Relaxed structures: Cmcm HfSi2(010) on P2/c Lu2WO6(001)

6 cells of HfSi2(010) on 2 of Lu2WO6(001), with [101] along [010]; the film is strained by +1.1% and −3.6% in the plane and +1.4% along its normal. The learned potential PET-MAD placed the film on the substrate, for up to three pairs of terminations. DFT then relaxed up to 6 Å on each side of the interface, with the rest of the substrate held and the rest of the film rigid, and the same atoms of each slab alone.

The interface (24 Hf, 32 Lu, 96 O, 48 Si and 16 W atoms), relaxed in r2SCAN+rVV10:
216
Lattice="5.2086 0 0 0 14.9087 0 0 0 50.4" pbc="T T F"
O 1.168 1.781 7.679
O 1.168 9.235 7.679
O 5.042 6.751 7.822
O 5.042 14.205 7.822
O 3.694 3.152 7.926
O 3.694 10.607 7.926
Lu 1.858 3.941 8.058
O 2.34 6.14 8.086
Lu 1.858 11.395 8.058
O 2.34 13.594 8.086
W 1.247 0.182 8.458
W 1.247 7.636 8.458
O 0.281 4.489 9.587
O 0.281 11.943 9.587
O 2.74 0.702 9.694
Lu 3.921 6.093 9.717
O 2.74 8.156 9.694
Lu 3.921 13.548 9.717
Lu 4.202 2.48 9.807
Lu 4.202 9.935 9.807
O 0.215 0.376 10.045
O 0.215 7.83 10.045
O 2.709 4.088 10.12
O 2.709 11.542 10.12
O 0.749 2.714 11.331
O 0.749 10.168 11.331
W 1.251 4.483 11.363
O 2.399 6.123 11.421
W 1.251 11.937 11.363
O 2.399 13.578 11.421
Lu 1.681 0.713 11.717
Lu 1.681 8.167 11.717
O 5.024 5.592 11.755
O 5.024 13.047 11.755
O 3.381 2.053 12.033
O 3.381 9.508 12.033
O 1.823 4.286 13.124
O 1.823 11.74 13.124
O 0.165 0.738 13.31
O 0.165 8.193 13.31
Lu 3.568 5.606 13.413
Lu 3.568 13.061 13.413
O 2.797 0.177 13.683
O 2.797 7.631 13.683
W 3.932 1.838 13.78
O 4.481 3.596 13.78
W 3.932 9.292 13.78
O 4.481 11.05 13.78
O 2.504 2.248 15.036
O 5.023 5.966 14.991
O 2.504 9.703 15.036
O 5.023 13.421 14.991
Lu 1.242 0.15 15.251
Lu 0.957 3.877 15.251
Lu 1.242 7.604 15.251
Lu 0.957 11.331 15.251
O 5.023 1.788 15.511
O 2.504 5.506 15.466
O 5.023 9.242 15.511
O 2.504 12.96 15.466
O 4.481 4.158 16.722
W 3.932 5.916 16.722
O 4.481 11.612 16.722
W 3.932 13.371 16.722
O 2.797 0.123 16.819
O 2.797 7.577 16.819
Lu 3.568 2.148 17.089
Lu 3.568 9.602 17.089
O 0.165 7.016 17.193
O 0.165 14.47 17.193
O 1.823 3.468 17.378
O 1.823 10.922 17.378
O 3.386 5.717 18.49
O 3.386 13.171 18.49
O 5.043 2.169 18.675
O 5.043 9.623 18.675
Lu 1.641 7.037 18.779
Lu 1.641 14.491 18.779
O 2.411 1.608 19.048
O 2.411 9.062 19.048
W 1.277 3.269 19.145
O 0.727 5.027 19.145
W 1.277 10.723 19.145
O 0.727 12.481 19.145
O 2.705 3.679 20.401
O 0.185 7.397 20.356
O 2.705 11.134 20.401
O 0.185 14.852 20.356
Lu 3.966 1.581 20.616
Lu 4.252 5.308 20.616
Lu 3.966 9.035 20.616
Lu 4.252 12.762 20.616
O 2.705 6.936 20.832
O 2.705 14.391 20.832
O 0.185 3.219 20.877
O 0.185 10.673 20.877
O 0.727 5.589 22.087
W 1.277 7.347 22.087
O 0.727 13.043 22.087
W 1.277 14.802 22.087
O 2.411 1.554 22.185
O 2.411 9.008 22.185
Lu 1.641 3.579 22.454
Lu 1.641 11.033 22.454
O 5.043 0.992 22.558
O 5.043 8.447 22.558
O 3.386 4.899 22.743
O 3.386 12.353 22.743
O 1.837 7.162 23.862
O 1.836 14.6 23.854
O 0.136 3.486 24.008
O 0.118 11 24.034
Lu 3.58 1.026 24.16
Lu 3.581 8.496 24.212
O 2.793 3.023 24.409
O 2.747 10.522 24.442
W 3.986 4.71 24.456
O 4.501 6.481 24.49
W 3.947 12.185 24.48
O 4.519 13.931 24.48
O 2.613 5.058 25.73
O 4.981 1.308 25.839
O 2.631 12.612 25.803
O 4.944 8.842 25.852
Lu 1.246 2.957 25.981
Lu 1.002 6.735 26.011
Lu 1.16 10.405 25.978
Lu 0.969 14.197 26.013
O 5.171 4.717 26.1
O 2.443 0.885 26.195
O 5.156 12.204 26.174
O 2.401 8.375 26.309
W 3.801 1.361 27.523
Lu 3.741 4.854 27.638
O 4.63 7.026 27.569
O 2.603 2.933 27.731
W 3.77 8.886 27.651
O 2.496 10.597 27.661
Lu 3.772 12.419 27.734
O 5.109 2.826 27.825
O 4.655 14.552 27.777
O 1.871 5.861 28.04
O 5.021 10.282 28.042
O 1.982 13.532 28.244
Si 2.159 0.043 29.224
Si 4.694 7.322 29.331
Si 2.24 10.15 29.339
Si 4.968 2.783 29.537
Si 1.726 5.2 29.586
Hf 4.883 10.003 30.233
Hf 4.776 0.207 30.32
Hf 2.297 2.662 30.287
Hf 2.115 7.647 30.363
Hf 2.106 12.646 30.495
Si 4.713 12.564 30.471
Hf 4.529 5.125 30.672
Si 0.872 1.419 32.483
Si 3.441 1.412 32.476
Si 0.819 3.884 32.547
Si 0.846 8.861 32.507
Si 3.44 8.875 32.463
Si 0.831 11.333 32.545
Si 3.465 11.34 32.523
Si 3.45 13.858 32.548
Si 3.347 3.857 32.607
Si 0.789 6.394 32.57
Si 3.345 6.423 32.596
Si 0.818 13.852 32.554
Hf 2.117 0.171 34.676
Hf 4.721 2.656 34.676
Hf 2.117 5.141 34.676
Hf 4.721 7.626 34.676
Hf 2.117 10.11 34.676
Hf 4.721 12.595 34.676
Si 4.722 0.172 35.469
Si 2.118 2.657 35.469
Si 4.722 5.141 35.469
Si 2.118 7.626 35.469
Si 4.722 10.111 35.469
Si 2.118 12.596 35.469
Si 0.818 1.412 37.02
Si 3.423 3.897 37.02
Si 0.818 6.382 37.02
Si 3.423 8.866 37.02
Si 0.818 11.351 37.02
Si 3.423 13.836 37.02
Hf 3.422 1.412 37.816
Hf 0.818 3.897 37.816
Hf 3.422 6.382 37.816
Hf 0.818 8.867 37.816
Hf 3.422 11.351 37.816
Hf 0.818 13.836 37.816
Si 2.121 0.173 39.934
Si 4.723 0.172 39.933
Si 2.118 2.657 39.933
Si 4.725 2.657 39.934
Si 2.121 5.142 39.934
Si 4.723 5.142 39.933
Si 2.118 7.627 39.933
Si 4.725 7.627 39.934
Si 2.121 10.112 39.934
Si 4.723 10.111 39.933
Si 2.118 12.596 39.933
Si 4.725 12.596 39.934
Hf 0.817 1.414 42.017
Hf 3.421 3.898 42.017
Hf 0.817 6.383 42.017
Hf 3.421 8.868 42.017
Hf 0.817 11.353 42.017
Hf 3.421 13.838 42.017
Si 3.422 1.414 42.749
Si 0.818 3.898 42.749
Si 3.422 6.383 42.749
Si 0.818 8.868 42.749
Si 3.422 11.353 42.749
Si 0.818 13.838 42.749

The strained slab of Cmcm HfSi2(010) alone (24 Hf and 48 Si atoms), relaxed in r2SCAN+rVV10:
72
Lattice="5.2086 0 0 0 14.9087 0 0 0 26.88" pbc="T T F"
Si 2.132 0.168 6.933
Si 4.736 2.654 6.933
Si 2.131 5.138 6.938
Si 4.736 7.623 6.932
Si 2.132 10.108 6.934
Si 4.736 12.592 6.937
Hf 4.736 0.169 7.638
Hf 2.132 2.653 7.638
Hf 4.736 5.138 7.638
Hf 2.132 7.623 7.638
Hf 4.736 10.107 7.638
Hf 2.132 12.593 7.638
Si 0.83 1.411 9.748
Si 3.434 1.411 9.743
Si 0.83 3.896 9.743
Si 3.434 3.896 9.748
Si 0.83 6.38 9.748
Si 3.434 6.38 9.743
Si 0.83 8.865 9.743
Si 3.434 8.865 9.748
Si 0.83 11.35 9.748
Si 3.434 11.35 9.743
Si 0.83 13.835 9.743
Si 3.434 13.835 9.748
Hf 2.132 0.168 11.872
Hf 4.737 2.653 11.872
Hf 2.132 5.138 11.872
Hf 4.737 7.623 11.872
Hf 2.132 10.107 11.872
Hf 4.737 12.592 11.872
Si 4.737 0.169 12.665
Si 2.133 2.654 12.665
Si 4.737 5.138 12.665
Si 2.133 7.623 12.665
Si 4.737 10.108 12.665
Si 2.133 12.593 12.665
Si 0.833 1.409 14.216
Si 3.438 3.894 14.216
Si 0.833 6.378 14.216
Si 3.438 8.863 14.216
Si 0.833 11.348 14.216
Si 3.438 13.833 14.216
Hf 3.437 1.409 15.011
Hf 0.833 3.894 15.011
Hf 3.437 6.379 15.011
Hf 0.833 8.864 15.011
Hf 3.437 11.348 15.011
Hf 0.833 13.833 15.011
Si 2.136 0.17 17.13
Si 4.738 0.169 17.128
Si 2.133 2.654 17.128
Si 4.74 2.654 17.13
Si 2.136 5.139 17.13
Si 4.738 5.139 17.128
Si 2.133 7.623 17.128
Si 4.74 7.624 17.13
Si 2.136 10.109 17.13
Si 4.738 10.108 17.128
Si 2.133 12.593 17.128
Si 4.74 12.593 17.13
Hf 0.832 1.411 19.212
Hf 3.436 3.895 19.212
Hf 0.832 6.38 19.212
Hf 3.436 8.865 19.212
Hf 0.832 11.35 19.212
Hf 3.436 13.835 19.212
Si 3.437 1.411 19.945
Si 0.833 3.895 19.945
Si 3.437 6.38 19.945
Si 0.833 8.865 19.945
Si 3.437 11.35 19.945
Si 0.833 13.835 19.945

The interface (24 Hf, 32 Lu, 96 O, 48 Si and 16 W atoms), relaxed in r2SCAN+rVV10:
216
Lattice="5.2086 0 0 0 14.9087 0 0 0 48" pbc="T T F"
O 1.168 1.781 6.593
O 1.168 9.235 6.593
O 5.042 6.751 6.735
O 5.042 14.205 6.735
O 3.694 3.152 6.84
O 3.694 10.607 6.84
Lu 1.858 3.941 6.971
O 2.34 6.14 6.999
Lu 1.858 11.395 6.971
O 2.34 13.594 6.999
W 1.247 0.182 7.371
W 1.247 7.636 7.371
O 0.281 4.489 8.5
O 0.281 11.943 8.5
O 2.74 0.702 8.607
Lu 3.921 6.093 8.63
O 2.74 8.156 8.607
Lu 3.921 13.548 8.63
Lu 4.202 2.48 8.72
Lu 4.202 9.935 8.72
O 0.215 0.376 8.958
O 2.709 4.088 9.033
O 0.215 7.83 8.958
O 2.709 11.542 9.033
O 0.749 2.714 10.244
O 0.749 10.168 10.244
W 1.251 4.483 10.276
O 2.399 6.123 10.335
W 1.251 11.937 10.276
O 2.399 13.578 10.335
Lu 1.681 0.713 10.631
Lu 1.681 8.167 10.631
O 5.024 5.592 10.668
O 5.024 13.047 10.668
O 3.381 2.053 10.946
O 3.381 9.508 10.946
O 1.823 4.286 12.038
O 1.823 11.74 12.038
O 0.165 0.738 12.223
O 0.165 8.193 12.223
Lu 3.568 5.606 12.327
Lu 3.568 13.061 12.327
O 2.797 0.177 12.596
O 2.797 7.631 12.596
W 3.932 1.838 12.693
O 4.481 3.596 12.694
W 3.932 9.292 12.693
O 4.481 11.05 12.694
O 2.504 2.248 13.949
O 5.023 5.966 13.904
O 2.504 9.703 13.949
O 5.023 13.421 13.904
Lu 1.242 0.15 14.164
Lu 0.957 3.877 14.164
Lu 1.242 7.604 14.164
Lu 0.957 11.331 14.164
O 5.023 1.788 14.425
O 2.504 5.506 14.38
O 5.023 9.242 14.425
O 2.504 12.96 14.38
O 4.481 4.158 15.635
W 3.932 5.916 15.635
O 4.481 11.612 15.635
W 3.932 13.371 15.635
O 2.797 0.123 15.733
O 2.797 7.577 15.733
Lu 3.568 2.148 16.002
Lu 3.568 9.602 16.002
O 0.165 7.016 16.106
O 0.165 14.47 16.106
O 1.823 3.468 16.291
O 1.823 10.922 16.291
O 3.386 5.717 17.403
O 3.386 13.171 17.403
O 5.043 2.169 17.588
O 5.043 9.623 17.588
Lu 1.641 7.037 17.692
Lu 1.641 14.491 17.692
O 2.411 1.608 17.961
O 2.411 9.062 17.961
W 1.277 3.269 18.058
O 0.727 5.027 18.059
W 1.277 10.723 18.058
O 0.727 12.481 18.059
O 2.705 3.679 19.314
O 0.185 7.397 19.269
O 2.705 11.134 19.314
O 0.185 14.852 19.269
Lu 3.966 1.581 19.53
Lu 4.252 5.308 19.53
Lu 3.966 9.035 19.53
Lu 4.252 12.762 19.53
O 2.705 6.936 19.745
O 2.705 14.391 19.745
O 0.185 3.219 19.79
O 0.185 10.673 19.79
O 0.727 5.589 21
W 1.277 7.347 21.001
O 0.727 13.043 21
W 1.277 14.802 21.001
O 2.411 1.554 21.098
O 2.411 9.008 21.098
Lu 1.641 3.579 21.367
Lu 1.641 11.033 21.367
O 5.043 0.992 21.471
O 5.043 8.447 21.471
O 3.386 4.899 21.656
O 3.386 12.353 21.656
O 1.852 7.138 22.749
O 1.808 14.618 22.77
O 0.1 3.462 22.926
Lu 3.578 8.434 23.048
O 0.183 11.091 23
Lu 3.55 1.068 23.095
O 2.749 3.079 23.33
W 3.983 4.737 23.372
O 4.556 6.485 23.366
O 2.806 10.478 23.36
W 3.918 12.156 23.422
O 4.421 13.917 23.47
O 2.664 5.193 24.639
O 5.124 8.78 24.611
O 2.399 12.564 24.632
O 4.984 1.259 24.804
Lu 1.171 2.944 24.879
Lu 1.252 10.481 24.916
Lu 0.894 14.291 24.904
O 5.2 4.753 25.01
Lu 1.045 6.736 24.995
O 2.404 0.957 25.055
O 2.518 8.362 25.116
O 4.93 12.096 25.232
W 3.965 9.003 26.218
W 3.705 1.644 26.404
O 2.661 3.155 26.374
Lu 3.818 5.027 26.56
O 4.615 7.135 26.587
O 2.853 10.519 26.584
Lu 3.304 12.68 26.589
O 5.135 2.887 26.924
O 4.204 14.602 26.915
O 1.921 5.913 27.041
O 0.424 9.658 27.005
O 1.555 13.863 26.966
Hf 1.827 10.276 28.526
Hf 0.468 13.215 28.538
Hf 2.804 0.325 28.642
Hf 4.711 8.12 28.681
Hf 2.031 5.484 28.949
Hf 4.927 2.936 28.982
Si 2.945 12.6 29.422
Si 2.321 2.886 29.503
Si 4.669 5.509 29.488
Si 4.573 10.758 29.459
Si 2.14 7.998 29.625
Si 0.087 0.509 29.715
Si 1.038 11.739 30.92
Si 0.842 6.752 31.127
Si 3.521 9.251 31.063
Si 3.761 14.149 31.065
Si 3.552 4.247 31.152
Si 1.09 1.805 31.322
Hf 0.946 9.266 31.92
Hf 3.658 1.748 31.963
Hf 0.961 4.278 31.973
Hf 3.517 6.763 31.956
Hf 3.618 11.698 31.99
Hf 1.092 14.165 31.955
Si 2.3 0.532 34.078
Si 4.905 0.531 34.078
Si 2.301 3.016 34.078
Si 4.904 3.017 34.078
Si 2.3 5.502 34.078
Si 4.905 5.501 34.078
Si 2.301 7.986 34.078
Si 4.904 7.986 34.078
Si 2.3 10.471 34.078
Si 4.905 10.471 34.078
Si 2.301 12.955 34.078
Si 4.904 12.956 34.078
Hf 0.996 1.776 36.194
Hf 3.6 4.261 36.194
Hf 0.996 6.745 36.194
Hf 3.6 9.23 36.194
Hf 0.996 11.715 36.194
Hf 3.6 14.2 36.194
Si 3.601 1.776 36.987
Si 0.997 4.261 36.987
Si 3.601 6.746 36.987
Si 0.997 9.231 36.987
Si 3.601 11.716 36.987
Si 0.997 14.2 36.987
Si 2.302 0.531 38.55
Si 4.906 3.016 38.55
Si 2.302 5.501 38.55
Si 4.906 7.985 38.55
Si 2.302 10.47 38.55
Si 4.906 12.955 38.55
Hf 4.905 0.531 39.261
Hf 2.3 3.016 39.261
Hf 4.905 5.5 39.261
Hf 2.3 7.985 39.261
Hf 4.905 10.47 39.261
Hf 2.3 12.955 39.261
Si 1.005 1.773 41.427
Si 3.599 1.775 41.421
Si 0.994 4.26 41.421
Si 3.609 4.258 41.427
Si 1.005 6.743 41.427
Si 3.599 6.745 41.421
Si 0.994 9.229 41.421
Si 3.609 9.227 41.427
Si 1.005 11.712 41.427
Si 3.599 11.714 41.421
Si 0.994 14.199 41.421
Si 3.609 14.197 41.427

The strained slab of Cmcm HfSi2(010) alone (24 Hf and 48 Si atoms), relaxed in r2SCAN+rVV10:
72
Lattice="5.2086 0 0 0 14.9087 0 0 0 26.88" pbc="T T F"
Si 4.91 0.498 6.836
Si 4.915 5.47 6.823
Si 4.908 10.436 6.819
Hf 2.307 0.499 7.613
Hf 2.311 5.469 7.608
Hf 2.305 10.438 7.607
Hf 4.913 2.986 7.677
Hf 4.913 7.954 7.676
Hf 4.914 12.919 7.677
Si 2.308 2.984 8.416
Si 2.309 7.954 8.415
Si 2.31 12.922 8.416
Si 0.879 1.602 9.672
Si 3.738 4.367 9.671
Si 0.88 6.57 9.67
Si 3.737 9.337 9.669
Si 0.881 11.54 9.672
Si 3.74 14.306 9.67
Hf 3.547 1.814 10.66
Hf 1.071 4.155 10.66
Hf 3.548 6.784 10.659
Hf 1.071 9.124 10.659
Hf 3.548 11.753 10.66
Hf 1.072 14.093 10.66
Si 2.309 0.5 12.772
Si 4.915 0.499 12.772
Si 2.311 2.984 12.772
Si 4.914 2.985 12.772
Si 2.309 5.47 12.772
Si 4.915 5.469 12.772
Si 2.311 7.954 12.772
Si 4.914 7.954 12.772
Si 2.309 10.439 12.772
Si 4.915 10.438 12.772
Si 2.311 12.923 12.772
Si 4.914 12.924 12.772
Hf 1.005 1.744 14.887
Hf 3.609 4.229 14.887
Hf 1.005 6.713 14.887
Hf 3.609 9.198 14.887
Hf 1.005 11.683 14.887
Hf 3.609 14.168 14.887
Si 3.61 1.744 15.68
Si 1.006 4.229 15.68
Si 3.61 6.714 15.68
Si 1.006 9.199 15.68
Si 3.61 11.683 15.68
Si 1.006 14.168 15.68
Si 2.311 0.499 17.243
Si 4.915 2.984 17.243
Si 2.311 5.468 17.243
Si 4.915 7.953 17.243
Si 2.311 10.438 17.243
Si 4.915 12.923 17.243
Hf 4.914 0.499 17.954
Hf 2.31 2.984 17.954
Hf 4.914 5.468 17.954
Hf 2.31 7.953 17.954
Hf 4.914 10.438 17.954
Hf 2.31 12.923 17.954
Si 1.014 1.741 20.121
Si 3.608 1.743 20.114
Si 1.004 4.228 20.114
Si 3.619 4.226 20.121
Si 1.014 6.711 20.121
Si 3.608 6.712 20.114
Si 1.004 9.197 20.114
Si 3.619 9.195 20.121
Si 1.014 11.68 20.121
Si 3.608 11.682 20.114
Si 1.004 14.167 20.114
Si 3.619 14.165 20.121

The interface (24 Hf, 32 Lu, 96 O, 48 Si and 16 W atoms), relaxed in r2SCAN+rVV10:
216
Lattice="5.2086 0 0 0 14.9087 0 0 0 50.4" pbc="T T F"
O 2.037 0.87 7.155
O 2.037 8.324 7.155
O 0.066 6.546 8.317
O 0.066 14.001 8.317
W 1.328 0.436 8.645
Lu 1.212 4.472 8.642
W 1.328 7.891 8.645
Lu 1.212 11.927 8.642
O 0.496 2.238 8.717
O 2.45 6.17 8.735
O 0.496 9.693 8.717
O 2.45 13.625 8.735
O 2.64 0.897 10.038
O 2.64 8.351 10.038
O 5.128 4.483 10.2
Lu 3.919 6.3 10.238
O 5.128 11.937 10.2
Lu 3.919 13.755 10.238
Lu 4.263 2.37 10.444
O 2.451 4.023 10.408
Lu 4.263 9.824 10.444
O 2.451 11.478 10.408
O 0.094 0.431 10.61
O 0.094 7.886 10.61
O 0.687 2.741 11.916
W 1.252 4.483 11.874
O 2.458 6.103 11.902
O 0.687 10.195 11.916
W 1.252 11.938 11.874
O 2.458 13.558 11.902
Lu 1.588 0.678 12.141
Lu 1.588 8.132 12.141
O 5.108 5.643 12.329
O 5.108 13.097 12.329
O 3.339 2.046 12.518
O 3.339 9.5 12.518
O 1.823 4.286 13.612
O 1.823 11.74 13.612
O 0.165 0.738 13.797
O 0.165 8.193 13.797
Lu 3.568 5.606 13.901
Lu 3.568 13.061 13.901
O 2.797 0.177 14.171
O 2.797 7.631 14.171
W 3.932 1.838 14.268
O 4.481 3.596 14.268
W 3.932 9.292 14.268
O 4.481 11.05 14.268
O 2.504 2.248 15.524
O 5.023 5.966 15.479
O 2.504 9.703 15.524
O 5.023 13.421 15.479
Lu 1.242 0.15 15.739
Lu 0.957 3.877 15.739
Lu 1.242 7.604 15.739
Lu 0.957 11.331 15.739
O 5.023 1.788 15.999
O 2.504 5.506 15.954
O 5.023 9.242 15.999
O 2.504 12.96 15.954
O 4.481 4.158 17.21
W 3.932 5.916 17.21
O 4.481 11.612 17.21
W 3.932 13.371 17.21
O 2.797 0.123 17.307
O 2.797 7.577 17.307
Lu 3.568 2.148 17.577
Lu 3.568 9.602 17.577
O 0.165 7.016 17.68
O 0.165 14.47 17.68
O 1.823 3.468 17.866
O 1.823 10.922 17.866
O 3.386 5.717 18.977
O 3.386 13.171 18.977
O 5.043 2.169 19.163
O 5.043 9.623 19.163
Lu 1.641 7.037 19.266
Lu 1.641 14.491 19.266
O 2.411 1.608 19.536
O 2.411 9.062 19.536
W 1.277 3.269 19.633
O 0.727 5.027 19.633
W 1.277 10.723 19.633
O 0.727 12.481 19.633
O 0.185 7.397 20.844
O 0.185 14.852 20.844
O 2.705 3.679 20.889
O 2.705 11.134 20.889
Lu 3.966 1.581 21.104
Lu 4.252 5.308 21.104
Lu 3.966 9.035 21.104
Lu 4.252 12.762 21.104
O 2.705 6.936 21.319
O 2.705 14.391 21.319
O 0.185 3.219 21.364
O 0.185 10.673 21.364
O 0.727 5.589 22.575
W 1.277 7.347 22.575
O 0.727 13.043 22.575
W 1.277 14.802 22.575
O 2.411 1.554 22.672
O 2.411 9.008 22.672
Lu 1.641 3.579 22.942
Lu 1.641 11.033 22.942
O 5.043 0.992 23.046
O 5.043 8.447 23.046
O 3.386 4.899 23.231
O 3.386 12.353 23.231
O 1.831 7.123 24.314
O 1.839 14.567 24.345
O 0.11 11.026 24.521
Lu 3.56 1.004 24.632
O 0.197 3.618 24.576
Lu 3.544 8.519 24.607
O 2.814 3.045 24.938
O 2.724 10.558 24.894
W 3.96 4.702 24.986
O 4.449 6.488 25.029
W 3.931 12.166 24.994
O 4.503 13.926 25.018
O 5.102 1.345 26.211
O 2.492 5.151 26.284
O 4.862 8.92 26.329
Lu 0.934 6.796 26.432
O 2.337 8.429 26.443
O 2.646 12.562 26.438
Lu 0.986 14.169 26.421
Lu 1.224 10.406 26.483
O 2.575 0.825 26.644
Lu 1.345 3.028 26.57
O 5.19 12.15 26.711
O 5.09 4.695 26.775
W 4.038 1.371 27.873
O 3.163 3.056 27.903
W 3.624 8.603 27.909
O 4.695 7.066 28.019
O 2.546 10.301 28.132
Lu 3.542 5.258 28.151
Lu 3.868 11.987 28.31
O 4.666 14.411 28.26
O 2.239 7.081 28.507
O 0.44 2.129 28.593
O 4.884 9.934 28.684
O 2.939 0.899 29.327
Hf 1.557 2.004 30.466
Hf 1.886 7.063 30.52
Hf 4.192 14.504 30.512
Hf 4.361 9.519 30.674
Si 1.818 4.529 30.838
Hf 1.681 11.976 30.895
Hf 4.411 4.476 31.044
Si 4.277 12.019 31.204
Si 4.446 6.987 31.334
Si 1.733 9.485 31.436
Si 1.582 14.467 31.414
Si 4.314 2.018 31.601
Si 2.943 5.721 32.856
Si 0.351 13.198 32.941
Si 2.957 0.761 32.963
Si 0.554 3.292 32.956
Si 0.421 8.242 32.991
Si 3.06 10.75 32.953
Hf 0.398 0.788 33.812
Hf 3.072 3.251 33.822
Hf 0.388 5.771 33.803
Hf 3.012 8.227 33.768
Hf 0.432 10.72 33.784
Hf 3.003 13.213 33.797
Si 1.717 2.026 35.913
Si 4.322 2.026 35.913
Si 1.718 4.51 35.913
Si 4.321 4.511 35.913
Si 1.717 6.996 35.913
Si 4.322 6.995 35.913
Si 1.718 9.48 35.913
Si 4.321 9.48 35.913
Si 1.717 11.965 35.913
Si 4.322 11.965 35.913
Si 1.718 14.449 35.913
Si 4.321 14.45 35.913
Hf 3.017 0.785 38.029
Hf 0.412 3.27 38.029
Hf 3.017 5.755 38.029
Hf 0.412 8.24 38.029
Hf 3.017 10.724 38.029
Hf 0.412 13.209 38.029
Si 0.413 0.786 38.822
Si 3.018 3.271 38.822
Si 0.413 5.755 38.822
Si 3.018 8.24 38.822
Si 0.413 10.725 38.822
Si 3.018 13.21 38.822
Si 1.718 2.025 40.384
Si 4.323 4.51 40.384
Si 1.718 6.995 40.384
Si 4.323 9.479 40.384
Si 1.718 11.964 40.384
Si 4.323 14.449 40.384
Hf 4.322 2.025 41.095
Hf 1.717 4.51 41.095
Hf 4.322 6.995 41.095
Hf 1.717 9.479 41.095
Hf 4.322 11.964 41.095
Hf 1.717 14.449 41.095
Si 0.411 0.784 43.255
Si 3.026 0.782 43.262
Si 0.422 3.267 43.262
Si 3.015 3.269 43.255
Si 0.411 5.754 43.255
Si 3.026 5.752 43.262
Si 0.422 8.237 43.262
Si 3.015 8.239 43.255
Si 0.411 10.723 43.255
Si 3.026 10.722 43.262
Si 0.422 13.206 43.262
Si 3.015 13.208 43.255
